Relaxed structures from a DFT study of CH3OH adsorbed on Ru(0001) precovered with 1.9 (Cp) per nm²

They can include metastable forms and reference structures, such as a clean host or a free molecule. Learned potentials proposed many of the starting structures, and made any amorphous part.

A slab (C16H19ORu100), relaxed in rev-vdW-DF2 with the first 50 atoms held:
136
Lattice="13.5531 0 0 -6.7765 11.7373 0 0 0 25" pbc="T T F"
Ru 0 1.565 6
Ru 2.711 1.565 6
Ru 5.421 1.565 6
Ru 8.132 1.565 6
Ru 10.842 1.565 6
Ru -1.355 3.912 6
Ru 1.355 3.912 6
Ru 4.066 3.912 6
Ru 6.777 3.912 6
Ru 9.487 3.912 6
Ru -2.711 6.26 6
Ru 0 6.26 6
Ru 2.711 6.26 6
Ru 5.421 6.26 6
Ru 8.132 6.26 6
Ru -4.066 8.607 6
Ru -1.355 8.607 6
Ru 1.355 8.607 6
Ru 4.066 8.607 6
Ru 6.776 8.607 6
Ru -5.421 10.955 6
Ru -2.711 10.955 6
Ru 0 10.955 6
Ru 2.711 10.955 6
Ru 5.421 10.955 6
Ru 1.355 0.782 8.138
Ru 4.066 0.782 8.138
Ru 6.777 0.782 8.138
Ru 9.487 0.782 8.138
Ru 12.198 0.782 8.138
Ru 0 3.13 8.138
Ru 2.711 3.13 8.138
Ru 5.421 3.13 8.138
Ru 8.132 3.13 8.138
Ru 10.843 3.13 8.138
Ru -1.355 5.477 8.138
Ru 1.355 5.477 8.138
Ru 4.066 5.477 8.138
Ru 6.777 5.477 8.138
Ru 9.487 5.477 8.138
Ru -2.711 7.825 8.138
Ru 0 7.825 8.138
Ru 2.711 7.825 8.138
Ru 5.421 7.825 8.138
Ru 8.132 7.825 8.138
Ru -4.066 10.172 8.138
Ru -1.355 10.172 8.138
Ru 1.355 10.172 8.138
Ru 4.066 10.172 8.138
Ru 6.777 10.172 8.138
Ru -1.353 8.606 10.246
Ru -0.003 1.572 10.286
Ru 2.707 1.572 10.273
Ru 5.416 1.571 10.274
Ru 8.125 1.57 10.28
Ru 10.835 1.565 10.259
Ru -1.362 3.911 10.273
Ru 1.354 3.911 10.259
Ru 4.073 3.918 10.261
Ru 6.776 3.917 10.288
Ru 9.48 3.912 10.277
Ru -2.719 6.261 10.285
Ru -0.001 6.252 10.27
Ru 2.715 6.258 10.279
Ru 5.423 6.258 10.288
Ru 8.13 6.263 10.27
Ru -4.068 8.607 10.267
Ru 1.36 8.61 10.268
Ru 4.067 8.608 10.269
Ru 6.774 8.611 10.268
Ru 5.418 10.948 10.274
Ru -5.425 10.955 10.293
Ru -2.716 10.951 10.272
Ru -0.004 10.962 10.273
Ru 2.717 10.956 10.259
Ru 1.329 0.761 12.319
Ru 4.084 0.806 12.322
Ru 6.733 0.824 12.325
Ru 12.216 0.784 12.315
Ru 5.426 3.123 12.334
Ru 10.841 3.137 12.321
Ru -1.399 5.462 12.321
Ru 1.344 5.495 12.344
Ru 4.113 5.494 12.341
Ru 6.759 5.492 12.34
Ru 9.49 5.464 12.326
Ru 0.015 7.815 12.319
Ru 2.726 7.809 12.32
Ru 5.438 7.811 12.337
Ru 8.097 7.815 12.329
Ru 1.36 10.156 12.338
Ru 6.763 10.171 12.332
Ru 9.505 0.787 12.367
Ru -0.014 3.126 12.425
Ru 2.721 3.117 12.396
Ru 8.129 3.158 12.38
Ru -2.713 7.814 12.372
Ru -4.094 10.183 12.438
Ru -1.365 10.182 12.357
Ru 4.075 10.165 12.435
C -1.726 8.755 14.434
C 1.712 11.679 14.429
C 9.839 0.445 14.504
C 2.158 2.956 14.528
C 0.157 4.197 14.519
C 2.495 4.356 14.47
C 1.271 5.152 14.473
C -3.051 8.17 14.494
C -4.009 9.291 14.535
C 3.152 9.827 14.532
C -1.828 10.208 14.473
C 1.733 10.22 14.462
C -3.271 10.521 14.526
C 0.682 2.862 14.555
H 6.974 3.359 14.626
C 3.959 11.011 14.554
H 7.621 0.543 14.721
O 7.929 3.116 14.702
H -0.826 8.209 14.739
H 3.464 4.758 14.778
H -0.841 4.469 14.869
H 3.48 8.862 14.922
H -5.016 9.188 14.94
H -3.652 11.455 14.944
H 10.088 1.396 14.976
H 0.153 2.014 14.992
H 2.802 2.213 14.999
H 1.221 6.118 14.981
H -3.247 7.215 14.983
H 0.965 9.651 14.991
H -1.093 10.824 14.996
H 4.965 11.052 14.973
H 8.414 5.115 15.153
H 9.68 3.883 15.438
C 8.606 4.092 15.522
H 8.277 3.988 16.567

A slab (C16H19ORu100), relaxed in rev-vdW-DF2 with the first 50 atoms held:
136
Lattice="13.5531 0 0 -6.7765 11.7373 0 0 0 25" pbc="T T F"
Ru 0 1.565 6
Ru 2.711 1.565 6
Ru 5.421 1.565 6
Ru 8.132 1.565 6
Ru 10.842 1.565 6
Ru -1.355 3.912 6
Ru 1.355 3.912 6
Ru 4.066 3.912 6
Ru 6.777 3.912 6
Ru 9.487 3.912 6
Ru -2.711 6.26 6
Ru 0 6.26 6
Ru 2.711 6.26 6
Ru 5.421 6.26 6
Ru 8.132 6.26 6
Ru -4.066 8.607 6
Ru -1.355 8.607 6
Ru 1.355 8.607 6
Ru 4.066 8.607 6
Ru 6.776 8.607 6
Ru -5.421 10.955 6
Ru -2.711 10.955 6
Ru 0 10.955 6
Ru 2.711 10.955 6
Ru 5.421 10.955 6
Ru 1.355 0.782 8.138
Ru 4.066 0.782 8.138
Ru 6.777 0.782 8.138
Ru 9.487 0.782 8.138
Ru 12.198 0.782 8.138
Ru 0 3.13 8.138
Ru 2.711 3.13 8.138
Ru 5.421 3.13 8.138
Ru 8.132 3.13 8.138
Ru 10.843 3.13 8.138
Ru -1.355 5.477 8.138
Ru 1.355 5.477 8.138
Ru 4.066 5.477 8.138
Ru 6.777 5.477 8.138
Ru 9.487 5.477 8.138
Ru -2.711 7.825 8.138
Ru 0 7.825 8.138
Ru 2.711 7.825 8.138
Ru 5.421 7.825 8.138
Ru 8.132 7.825 8.138
Ru -4.066 10.172 8.138
Ru -1.355 10.172 8.138
Ru 1.355 10.172 8.138
Ru 4.066 10.172 8.138
Ru 6.777 10.172 8.138
Ru 4.07 8.602 10.244
Ru 0 1.569 10.286
Ru 2.706 1.568 10.265
Ru 5.424 1.567 10.28
Ru 8.126 1.562 10.279
Ru 10.837 1.569 10.283
Ru -1.357 3.917 10.268
Ru 1.351 3.91 10.261
Ru 4.067 3.911 10.282
Ru 6.776 3.911 10.281
Ru 9.488 3.915 10.28
Ru -2.716 6.255 10.275
Ru -0.002 6.272 10.251
Ru 2.709 6.259 10.277
Ru 5.424 6.254 10.283
Ru 8.131 6.251 10.281
Ru -4.065 8.599 10.264
Ru -1.362 8.613 10.256
Ru 1.358 8.612 10.265
Ru 6.778 8.601 10.266
Ru -2.715 10.95 10.27
Ru -5.412 10.956 10.261
Ru -0.002 10.958 10.282
Ru 2.705 10.955 10.266
Ru 5.422 10.954 10.279
Ru 4.097 0.808 12.322
Ru 6.739 0.783 12.325
Ru 9.495 0.799 12.322
Ru 12.173 0.803 12.312
Ru 2.737 3.122 12.322
Ru 5.398 3.139 12.338
Ru 10.836 3.108 12.323
Ru 4.097 5.463 12.331
Ru 6.761 5.49 12.342
Ru 9.472 5.502 12.329
Ru -2.695 7.818 12.323
Ru 5.438 7.785 12.328
Ru 8.142 7.773 12.335
Ru -0.043 7.856 12.315
Ru -1.362 10.164 12.321
Ru 6.781 10.166 12.335
Ru 1.367 0.756 12.413
Ru -0.001 3.117 12.432
Ru 8.135 3.124 12.38
Ru -1.363 5.484 12.374
Ru 1.364 5.468 12.353
Ru 2.72 7.833 12.358
Ru -4.038 10.151 12.384
Ru 1.331 10.193 12.434
Ru 4.068 10.189 12.368
C 0.031 5.849 14.444
C 3.804 9.011 14.434
C 0.668 0.113 14.505
C 2.097 0.255 14.536
C -0.703 3.622 14.531
C 0.733 3.612 14.513
C -1.162 5.024 14.494
C 1.212 5.006 14.472
C 2.516 8.323 14.468
C 1.486 9.382 14.527
C -5.166 9.7 14.457
C 3.596 10.441 14.482
C 7.111 10.415 14.454
C -4.084 10.645 14.523
C 2.136 10.662 14.518
O 7.923 3.069 14.672
H 7.038 3.502 14.677
H 4.729 8.517 14.748
H 0.03 6.897 14.753
H 8.478 8.652 14.761
H -0.024 0.856 14.904
H 2.629 1.113 14.949
H 1.337 2.81 14.937
H 0.494 9.223 14.949
H 1.687 11.571 14.925
H -1.31 2.819 14.951
H 2.141 5.303 14.963
H -2.071 5.359 14.997
H 2.406 7.393 15.03
H 6.259 10.018 15.01
H -3.111 10.426 14.962
H 4.295 11.134 14.952
H 8.908 4.863 15.169
H 9.808 3.328 15.414
C 8.83 3.816 15.51
H 8.488 3.774 16.555

A slab (C16H19ORu100), relaxed in rev-vdW-DF2 with the first 50 atoms held:
136
Lattice="13.5531 0 0 -6.7765 11.7373 0 0 0 25" pbc="T T F"
Ru 0 1.565 6
Ru 2.711 1.565 6
Ru 5.421 1.565 6
Ru 8.132 1.565 6
Ru 10.842 1.565 6
Ru -1.355 3.912 6
Ru 1.355 3.912 6
Ru 4.066 3.912 6
Ru 6.777 3.912 6
Ru 9.487 3.912 6
Ru -2.711 6.26 6
Ru 0 6.26 6
Ru 2.711 6.26 6
Ru 5.421 6.26 6
Ru 8.132 6.26 6
Ru -4.066 8.607 6
Ru -1.355 8.607 6
Ru 1.355 8.607 6
Ru 4.066 8.607 6
Ru 6.776 8.607 6
Ru -5.421 10.955 6
Ru -2.711 10.955 6
Ru 0 10.955 6
Ru 2.711 10.955 6
Ru 5.421 10.955 6
Ru 1.355 0.782 8.138
Ru 4.066 0.782 8.138
Ru 6.777 0.782 8.138
Ru 9.487 0.782 8.138
Ru 12.198 0.782 8.138
Ru 0 3.13 8.138
Ru 2.711 3.13 8.138
Ru 5.421 3.13 8.138
Ru 8.132 3.13 8.138
Ru 10.843 3.13 8.138
Ru -1.355 5.477 8.138
Ru 1.355 5.477 8.138
Ru 4.066 5.477 8.138
Ru 6.777 5.477 8.138
Ru 9.487 5.477 8.138
Ru -2.711 7.825 8.138
Ru 0 7.825 8.138
Ru 2.711 7.825 8.138
Ru 5.421 7.825 8.138
Ru 8.132 7.825 8.138
Ru -4.066 10.172 8.138
Ru -1.355 10.172 8.138
Ru 1.355 10.172 8.138
Ru 4.066 10.172 8.138
Ru 6.777 10.172 8.138
Ru -1.355 8.608 10.248
Ru 0 1.574 10.289
Ru 2.708 1.57 10.269
Ru 5.415 1.571 10.275
Ru 8.127 1.569 10.28
Ru 10.834 1.563 10.26
Ru -1.364 3.914 10.272
Ru 1.355 3.91 10.259
Ru 4.071 3.916 10.261
Ru 6.776 3.916 10.288
Ru 9.479 3.912 10.277
Ru -2.718 6.262 10.29
Ru -0.006 6.255 10.267
Ru 2.712 6.255 10.282
Ru 5.422 6.257 10.288
Ru 8.13 6.262 10.27
Ru -4.067 8.607 10.27
Ru 1.357 8.61 10.27
Ru 4.067 8.607 10.27
Ru 6.774 8.609 10.268
Ru 5.419 10.947 10.274
Ru -5.424 10.955 10.294
Ru -2.718 10.953 10.267
Ru -0.002 10.962 10.267
Ru 2.717 10.955 10.259
Ru 1.336 0.76 12.319
Ru 4.086 0.806 12.324
Ru 6.728 0.818 12.325
Ru 12.219 0.78 12.315
Ru 5.421 3.12 12.333
Ru 10.836 3.135 12.322
Ru -1.399 5.458 12.327
Ru 1.353 5.494 12.342
Ru 4.113 5.488 12.336
Ru 6.76 5.492 12.339
Ru 9.493 5.459 12.326
Ru 0.01 7.819 12.319
Ru 2.728 7.806 12.318
Ru 5.436 7.809 12.335
Ru 8.098 7.814 12.329
Ru -1.368 10.182 12.344
Ru 1.359 10.154 12.343
Ru 6.764 10.17 12.331
Ru 9.508 0.785 12.36
Ru -0.013 3.121 12.4
Ru 2.721 3.121 12.422
Ru 8.126 3.155 12.38
Ru -2.711 7.804 12.395
Ru -4.095 10.176 12.435
Ru 4.075 10.164 12.437
C 1.673 11.611 14.424
C 9.782 0.433 14.494
C 0.552 2.945 14.536
C 2.03 2.872 14.548
C 2.536 4.216 14.508
C 0.196 4.339 14.48
C 1.409 5.154 14.471
C -3.189 8.124 14.516
C -1.824 8.587 14.455
C -4.054 9.32 14.539
C 3.185 9.818 14.538
C -1.801 10.053 14.458
C 1.751 10.158 14.469
C -3.212 10.481 14.513
H 6.938 3.188 14.62
C 3.944 11.034 14.551
H 7.559 0.442 14.712
O 7.916 3.078 14.698
H -0.779 4.727 14.79
H -0.973 7.979 14.781
H 3.531 4.502 14.852
H 3.55 8.87 14.937
H -3.511 11.452 14.913
H 9.987 1.39 14.975
H 2.573 2.042 15
H -0.077 2.184 14.998
H 1.455 6.121 14.979
H -3.481 7.179 14.975
H -5.062 9.307 14.956
H 1 9.553 14.982
H -1.034 10.603 15.01
H 4.95 11.116 14.965
H 8.103 5.119 15.179
H 9.544 4.085 15.426
C 8.451 4.132 15.526
H 8.157 3.962 16.574

A slab (C16H19ORu100), relaxed in rev-vdW-DF2 with the first 50 atoms held:
136
Lattice="13.5531 0 0 -6.7765 11.7373 0 0 0 25" pbc="T T F"
Ru 0 1.565 6
Ru 2.711 1.565 6
Ru 5.421 1.565 6
Ru 8.132 1.565 6
Ru 10.842 1.565 6
Ru -1.355 3.912 6
Ru 1.355 3.912 6
Ru 4.066 3.912 6
Ru 6.777 3.912 6
Ru 9.487 3.912 6
Ru -2.711 6.26 6
Ru 0 6.26 6
Ru 2.711 6.26 6
Ru 5.421 6.26 6
Ru 8.132 6.26 6
Ru -4.066 8.607 6
Ru -1.355 8.607 6
Ru 1.355 8.607 6
Ru 4.066 8.607 6
Ru 6.776 8.607 6
Ru -5.421 10.955 6
Ru -2.711 10.955 6
Ru 0 10.955 6
Ru 2.711 10.955 6
Ru 5.421 10.955 6
Ru 1.355 0.782 8.138
Ru 4.066 0.782 8.138
Ru 6.777 0.782 8.138
Ru 9.487 0.782 8.138
Ru 12.198 0.782 8.138
Ru 0 3.13 8.138
Ru 2.711 3.13 8.138
Ru 5.421 3.13 8.138
Ru 8.132 3.13 8.138
Ru 10.843 3.13 8.138
Ru -1.355 5.477 8.138
Ru 1.355 5.477 8.138
Ru 4.066 5.477 8.138
Ru 6.777 5.477 8.138
Ru 9.487 5.477 8.138
Ru -2.711 7.825 8.138
Ru 0 7.825 8.138
Ru 2.711 7.825 8.138
Ru 5.421 7.825 8.138
Ru 8.132 7.825 8.138
Ru -4.066 10.172 8.138
Ru -1.355 10.172 8.138
Ru 1.355 10.172 8.138
Ru 4.066 10.172 8.138
Ru 6.777 10.172 8.138
Ru 0.003 6.256 10.241
Ru -0.001 1.564 10.287
Ru 2.707 1.564 10.257
Ru 5.422 1.567 10.262
Ru 8.138 1.567 10.27
Ru 10.839 1.563 10.283
Ru -1.358 3.912 10.266
Ru 1.352 3.909 10.283
Ru 4.069 3.91 10.279
Ru 6.778 3.912 10.269
Ru 9.494 3.915 10.288
Ru -2.708 6.259 10.265
Ru 2.717 6.267 10.278
Ru 5.427 6.259 10.253
Ru 8.126 6.264 10.272
Ru -4.068 8.607 10.286
Ru -1.36 8.604 10.278
Ru 1.349 8.612 10.278
Ru 4.075 8.609 10.259
Ru 6.772 8.601 10.274
Ru -5.425 10.959 10.275
Ru -2.714 10.961 10.27
Ru -0.005 10.965 10.289
Ru 2.704 10.963 10.258
Ru 5.413 10.953 10.284
Ru 1.36 0.774 12.33
Ru 9.493 0.8 12.335
Ru 0.025 3.124 12.324
Ru 2.659 3.142 12.327
Ru 5.423 3.15 12.346
Ru 8.181 3.141 12.333
Ru 10.821 3.119 12.326
Ru 1.382 5.441 12.321
Ru 4.068 5.463 12.316
Ru 6.808 5.491 12.327
Ru 9.453 5.473 12.326
Ru 2.713 7.816 12.347
Ru 8.118 7.824 12.33
Ru -4.106 10.188 12.328
Ru -1.356 10.165 12.313
Ru 1.345 10.205 12.322
Ru 6.826 10.177 12.319
Ru 4.053 0.775 12.419
Ru 6.787 0.778 12.409
Ru 12.202 0.806 12.375
Ru -1.357 5.46 12.382
Ru -2.744 7.84 12.433
Ru -0.016 7.825 12.358
Ru 5.431 7.806 12.438
Ru 4.071 10.176 12.364
C -0.413 6.412 14.442
C 2.984 9.181 14.431
C 4.707 0.535 14.547
C 6.187 0.584 14.539
C 4.227 1.888 14.502
C 6.57 1.972 14.486
C 5.369 2.806 14.471
C -1.744 5.843 14.493
C -2.692 6.973 14.526
C 4.518 7.411 14.534
C 3.08 7.733 14.479
C -0.498 7.868 14.47
C -1.94 8.197 14.514
C 5.261 8.637 14.548
C 4.309 9.761 14.489
H -0.105 0.584 14.584
O 12.489 0.803 14.697
H 2.083 9.736 14.716
H 3.234 2.192 14.84
H 7.545 2.345 14.807
H 0.474 5.857 14.761
H 4.894 6.47 14.935
H -3.697 6.883 14.939
H -2.316 9.131 14.937
H -0.544 2.814 15.033
H 5.342 3.771 14.983
H -1.958 4.898 14.994
H 2.334 7.109 14.973
H 0.236 8.467 15.014
H 6.264 8.736 14.965
H 4.512 10.722 14.961
H -2.633 11.457 15.001
H 0.025 11.554 15.012
H 11.313 2.334 15.373
C 12.363 2.022 15.455
H -0.926 1.832 16.507
